Relaxed structures from a DFT study of Rh(acac) adsorbed on Rh(111)

They can include metastable forms and reference structures, such as a clean host or a free molecule. Learned potentials proposed many of the starting structures, and made any amorphous part.

A slab (C5H7O2Rh65), relaxed in rev-vdW-DF2 with the first 32 atoms held:
79
Lattice="10.7803 0 0 -5.3901 9.336 0 0 0 25" pbc="T T F"
Rh 0 1.556 6
Rh 2.695 1.556 6
Rh 5.39 1.556 6
Rh 8.085 1.556 6
Rh -1.347 3.89 6
Rh 1.347 3.89 6
Rh 4.043 3.89 6
Rh 6.738 3.89 6
Rh -2.695 6.224 6
Rh 0 6.224 6
Rh 2.695 6.224 6
Rh 5.39 6.224 6
Rh -4.043 8.558 6
Rh -1.348 8.558 6
Rh 1.348 8.558 6
Rh 4.043 8.558 6
Rh 1.347 0.778 8.2
Rh 4.043 0.778 8.2
Rh 6.738 0.778 8.2
Rh 9.433 0.778 8.2
Rh 0 3.112 8.2
Rh 2.695 3.112 8.2
Rh 5.39 3.112 8.2
Rh 8.085 3.112 8.2
Rh -1.347 5.446 8.2
Rh 1.347 5.446 8.2
Rh 4.043 5.446 8.2
Rh 6.738 5.446 8.2
Rh -2.695 7.78 8.2
Rh 0 7.78 8.2
Rh 2.695 7.78 8.2
Rh 5.39 7.78 8.2
Rh 4.037 7.005 10.348
Rh 1.342 2.337 10.362
Rh 4.042 2.338 10.369
Rh 6.732 2.336 10.364
Rh 9.425 2.334 10.364
Rh -0.003 4.675 10.364
Rh 2.694 4.679 10.379
Rh 5.384 4.677 10.373
Rh 8.079 4.672 10.365
Rh -1.352 7.006 10.364
Rh 1.344 7.018 10.386
Rh 6.726 7.003 10.373
Rh -2.699 9.334 10.369
Rh 0.009 9.331 10.386
Rh 2.679 9.331 10.386
Rh 5.38 9.331 10.379
Rh -0.001 1.568 12.531
Rh 2.688 1.56 12.533
Rh 5.379 1.568 12.531
Rh 8.082 1.579 12.521
Rh -1.351 3.892 12.537
Rh 1.337 3.886 12.531
Rh 4.036 3.882 12.546
Rh 6.733 3.892 12.54
Rh -2.699 6.227 12.54
Rh -0.021 6.215 12.521
Rh 2.669 6.196 12.511
Rh -4.039 8.568 12.546
Rh -1.363 8.562 12.532
Rh 4.054 8.595 12.51
Rh 5.44 6.195 12.598
Rh 1.333 8.567 12.717
Rh 3.994 7.032 14.48
C 1.323 8.582 14.967
H 0.387 9.126 15.142
H 6.936 1.913 15.369
H -0.882 7.07 15.376
C 1.269 7.197 15.434
C 2.499 9.317 15.432
O 2.287 6.457 15.543
O 3.647 8.8 15.542
C 7.714 1.384 15.94
H 8.662 1.933 15.882
H -0.044 5.558 15.881
C -0.036 6.653 15.943
H 7.393 1.339 16.995
H -0.153 6.95 17

A slab (C5H7O2Rh65), relaxed in rev-vdW-DF2 with the first 32 atoms held:
79
Lattice="10.7803 0 0 -5.3901 9.336 0 0 0 25" pbc="T T F"
Rh 0 1.556 6
Rh 2.695 1.556 6
Rh 5.39 1.556 6
Rh 8.085 1.556 6
Rh -1.347 3.89 6
Rh 1.347 3.89 6
Rh 4.043 3.89 6
Rh 6.738 3.89 6
Rh -2.695 6.224 6
Rh 0 6.224 6
Rh 2.695 6.224 6
Rh 5.39 6.224 6
Rh -4.043 8.558 6
Rh -1.348 8.558 6
Rh 1.348 8.558 6
Rh 4.043 8.558 6
Rh 1.347 0.778 8.2
Rh 4.043 0.778 8.2
Rh 6.738 0.778 8.2
Rh 9.433 0.778 8.2
Rh 0 3.112 8.2
Rh 2.695 3.112 8.2
Rh 5.39 3.112 8.2
Rh 8.085 3.112 8.2
Rh -1.347 5.446 8.2
Rh 1.347 5.446 8.2
Rh 4.043 5.446 8.2
Rh 6.738 5.446 8.2
Rh -2.695 7.78 8.2
Rh 0 7.78 8.2
Rh 2.695 7.78 8.2
Rh 5.39 7.78 8.2
Rh 2.691 0.005 10.373
Rh 8.085 0.002 10.376
Rh 1.32 2.318 10.406
Rh 4.041 2.334 10.366
Rh 6.756 2.324 10.37
Rh 9.428 2.331 10.358
Rh -2.696 4.669 10.358
Rh 0.001 4.675 10.365
Rh 2.692 4.672 10.362
Rh 5.383 4.661 10.373
Rh -1.346 7.008 10.359
Rh 1.35 7.022 10.389
Rh 4.039 7.004 10.36
Rh 6.728 7.005 10.367
Rh 0.017 9.326 10.381
Rh 5.378 9.334 10.372
Rh 5.348 1.538 12.499
Rh 2.663 1.557 12.55
Rh 8.067 1.628 12.539
Rh 1.364 3.902 12.534
Rh -1.346 3.953 12.52
Rh -2.701 6.234 12.523
Rh 0 6.24 12.53
Rh 2.702 6.197 12.523
Rh 5.378 6.241 12.544
Rh -4.028 8.554 12.53
Rh -1.35 8.562 12.525
Rh -0.028 1.583 12.609
Rh 4.044 3.882 12.63
Rh 6.741 3.949 12.561
Rh 4.053 8.529 12.592
Rh 1.359 8.569 12.684
O 9.188 1.242 14.272
Rh 5.658 2.906 14.493
C 3.646 9.248 14.558
C 2.252 8.731 14.711
H 2.251 7.678 15.022
H -5.096 9.034 15.249
C 6.53 0.128 15.29
H -0.977 9.118 15.409
O 6.54 1.389 15.518
H -0.002 7.622 15.539
C 4.67 8.723 15.543
H 4.637 7.627 15.606
C -0.045 8.685 15.807
H 4.451 9.145 16.542
H -0.076 8.79 16.905

A slab (C5H7O2Rh65), relaxed in rev-vdW-DF2 with the first 32 atoms held:
79
Lattice="10.7803 0 0 -5.3901 9.336 0 0 0 25" pbc="T T F"
Rh 0 1.556 6
Rh 2.695 1.556 6
Rh 5.39 1.556 6
Rh 8.085 1.556 6
Rh -1.347 3.89 6
Rh 1.347 3.89 6
Rh 4.043 3.89 6
Rh 6.738 3.89 6
Rh -2.695 6.224 6
Rh 0 6.224 6
Rh 2.695 6.224 6
Rh 5.39 6.224 6
Rh -4.043 8.558 6
Rh -1.348 8.558 6
Rh 1.348 8.558 6
Rh 4.043 8.558 6
Rh 1.347 0.778 8.2
Rh 4.043 0.778 8.2
Rh 6.738 0.778 8.2
Rh 9.433 0.778 8.2
Rh 0 3.112 8.2
Rh 2.695 3.112 8.2
Rh 5.39 3.112 8.2
Rh 8.085 3.112 8.2
Rh -1.347 5.446 8.2
Rh 1.347 5.446 8.2
Rh 4.043 5.446 8.2
Rh 6.738 5.446 8.2
Rh -2.695 7.78 8.2
Rh 0 7.78 8.2
Rh 2.695 7.78 8.2
Rh 5.39 7.78 8.2
Rh -0.001 0.005 10.364
Rh 2.689 0.018 10.391
Rh 5.384 0.008 10.365
Rh 8.081 0.009 10.37
Rh -1.348 2.336 10.369
Rh 1.354 2.33 10.391
Rh 4.028 2.331 10.373
Rh 6.733 2.346 10.364
Rh -2.693 4.674 10.358
Rh -0.002 4.666 10.363
Rh 2.695 4.667 10.364
Rh 5.392 4.668 10.367
Rh -4.048 7.01 10.369
Rh -1.357 7.01 10.362
Rh 1.343 7.005 10.364
Rh 4.042 7.005 10.37
Rh 5.387 1.544 12.518
Rh -0.023 1.558 12.533
Rh -1.37 3.898 12.534
Rh 1.329 3.914 12.521
Rh 4.016 3.903 12.518
Rh -2.71 6.218 12.532
Rh -0.014 6.229 12.528
Rh 2.683 6.233 12.528
Rh -1.342 8.55 12.522
Rh -4.058 8.556 12.528
Rh 1.341 8.557 12.528
Rh 4.034 8.561 12.533
Rh 8.081 1.556 12.55
Rh 6.744 3.903 12.617
Rh 5.378 6.234 12.554
Rh 2.672 1.553 12.73
Rh 5.355 3.101 14.538
C 2.663 1.563 14.974
H 1.723 1.026 15.15
C 3.833 0.819 15.436
C 2.616 2.95 15.427
H 0.467 3.099 15.355
H -2.525 8.23 15.368
O 3.642 3.683 15.542
O 4.986 1.329 15.551
C 1.315 3.511 15.924
H 1.318 4.606 15.854
H -0.797 8.196 15.873
C -1.741 8.751 15.937
H 1.189 3.224 16.983
H -2.056 8.794 16.994

A slab (C5H7O2Rh65), relaxed in rev-vdW-DF2 with the first 32 atoms held:
79
Lattice="10.7803 0 0 -5.3901 9.336 0 0 0 25" pbc="T T F"
Rh 0 1.556 6
Rh 2.695 1.556 6
Rh 5.39 1.556 6
Rh 8.085 1.556 6
Rh -1.347 3.89 6
Rh 1.347 3.89 6
Rh 4.043 3.89 6
Rh 6.738 3.89 6
Rh -2.695 6.224 6
Rh 0 6.224 6
Rh 2.695 6.224 6
Rh 5.39 6.224 6
Rh -4.043 8.558 6
Rh -1.348 8.558 6
Rh 1.348 8.558 6
Rh 4.043 8.558 6
Rh 1.347 0.778 8.2
Rh 4.043 0.778 8.2
Rh 6.738 0.778 8.2
Rh 9.433 0.778 8.2
Rh 0 3.112 8.2
Rh 2.695 3.112 8.2
Rh 5.39 3.112 8.2
Rh 8.085 3.112 8.2
Rh -1.347 5.446 8.2
Rh 1.347 5.446 8.2
Rh 4.043 5.446 8.2
Rh 6.738 5.446 8.2
Rh -2.695 7.78 8.2
Rh 0 7.78 8.2
Rh 2.695 7.78 8.2
Rh 5.39 7.78 8.2
Rh 2.689 0.006 10.364
Rh 5.38 0.008 10.37
Rh 1.345 2.336 10.363
Rh 6.725 2.335 10.358
Rh 9.427 2.334 10.362
Rh 4.032 2.358 10.397
Rh 0.002 4.669 10.363
Rh 2.706 4.668 10.396
Rh 5.371 4.659 10.363
Rh 8.072 4.667 10.365
Rh -1.345 7.007 10.357
Rh 1.364 6.989 10.395
Rh 4.025 7.002 10.364
Rh 6.733 7.008 10.358
Rh 2.681 9.335 10.359
Rh 5.384 9.329 10.38
Rh 5.471 6.187 12.441
Rh 2.671 1.542 12.527
Rh -0.01 1.568 12.539
Rh 5.374 1.555 12.534
Rh 8.07 1.569 12.533
Rh -1.358 3.896 12.525
Rh 1.308 3.888 12.518
Rh 6.748 3.881 12.529
Rh -2.671 6.232 12.526
Rh -0.021 6.239 12.529
Rh -1.374 8.562 12.533
Rh 1.32 8.587 12.533
Rh 2.665 6.259 12.62
Rh -4.081 8.534 12.61
Rh 4.014 8.666 12.574
Rh 4.047 3.897 12.823
Rh 4.653 7.173 14.47
O 3.075 5.892 14.736
C 3.301 4.549 14.801
C 4.624 3.98 14.94
H 1.178 4.082 14.905
H 4.63 2.921 15.222
H 2.265 2.728 15.369
C 2.129 3.816 15.411
C 5.781 4.693 15.47
H 6.98 2.891 15.562
O 5.846 5.947 15.635
H 7.859 4.417 15.922
C 6.911 3.877 16.041
H 2.029 4.133 16.465
H 6.731 3.733 17.12

A slab (C5H7O2Rh65), relaxed in rev-vdW-DF2 with the first 32 atoms held:
79
Lattice="10.7803 0 0 -5.3901 9.336 0 0 0 25" pbc="T T F"
Rh 0 1.556 6
Rh 2.695 1.556 6
Rh 5.39 1.556 6
Rh 8.085 1.556 6
Rh -1.347 3.89 6
Rh 1.347 3.89 6
Rh 4.043 3.89 6
Rh 6.738 3.89 6
Rh -2.695 6.224 6
Rh 0 6.224 6
Rh 2.695 6.224 6
Rh 5.39 6.224 6
Rh -4.043 8.558 6
Rh -1.348 8.558 6
Rh 1.348 8.558 6
Rh 4.043 8.558 6
Rh 1.347 0.778 8.2
Rh 4.043 0.778 8.2
Rh 6.738 0.778 8.2
Rh 9.433 0.778 8.2
Rh 0 3.112 8.2
Rh 2.695 3.112 8.2
Rh 5.39 3.112 8.2
Rh 8.085 3.112 8.2
Rh -1.347 5.446 8.2
Rh 1.347 5.446 8.2
Rh 4.043 5.446 8.2
Rh 6.738 5.446 8.2
Rh -2.695 7.78 8.2
Rh 0 7.78 8.2
Rh 2.695 7.78 8.2
Rh 5.39 7.78 8.2
Rh 2.7 0 10.372
Rh 5.385 0.004 10.35
Rh 8.072 0 10.37
Rh 10.775 0.004 10.365
Rh 1.346 2.338 10.368
Rh 4.041 2.332 10.373
Rh 6.729 2.33 10.379
Rh 9.423 2.339 10.37
Rh -0.005 4.687 10.387
Rh 2.688 4.67 10.364
Rh 5.385 4.669 10.365
Rh 8.08 4.671 10.364
Rh -4.042 7.004 10.365
Rh -1.34 7 10.393
Rh 1.332 6.996 10.383
Rh 4.034 7.003 10.364
Rh -0.011 1.562 12.534
Rh 2.67 1.569 12.543
Rh -1.359 3.891 12.525
Rh 1.343 3.889 12.531
Rh 4.035 3.899 12.54
Rh 6.728 3.897 12.539
Rh -2.723 6.228 12.529
Rh 2.708 6.223 12.526
Rh 5.385 6.229 12.531
Rh -4.061 8.566 12.531
Rh -1.393 8.569 12.513
Rh 1.383 8.554 12.503
Rh 4.046 8.566 12.532
Rh 5.377 1.619 12.599
Rh 8.087 1.56 12.553
Rh -0.003 6.219 12.72
Rh 0.023 9.299 14.48
C -0.012 6.21 14.973
H -0.024 5.128 15.148
H 2.386 5.03 15.379
H -2.428 5.079 15.393
C 1.222 6.845 15.433
C -1.23 6.873 15.431
O -1.346 8.127 15.535
O 1.364 8.096 15.543
H -3.317 6.58 15.841
C -2.37 6.034 15.936
C 2.34 5.977 15.937
H 3.298 6.506 15.861
H 2.15 5.741 16.998
H -2.196 5.813 17.003
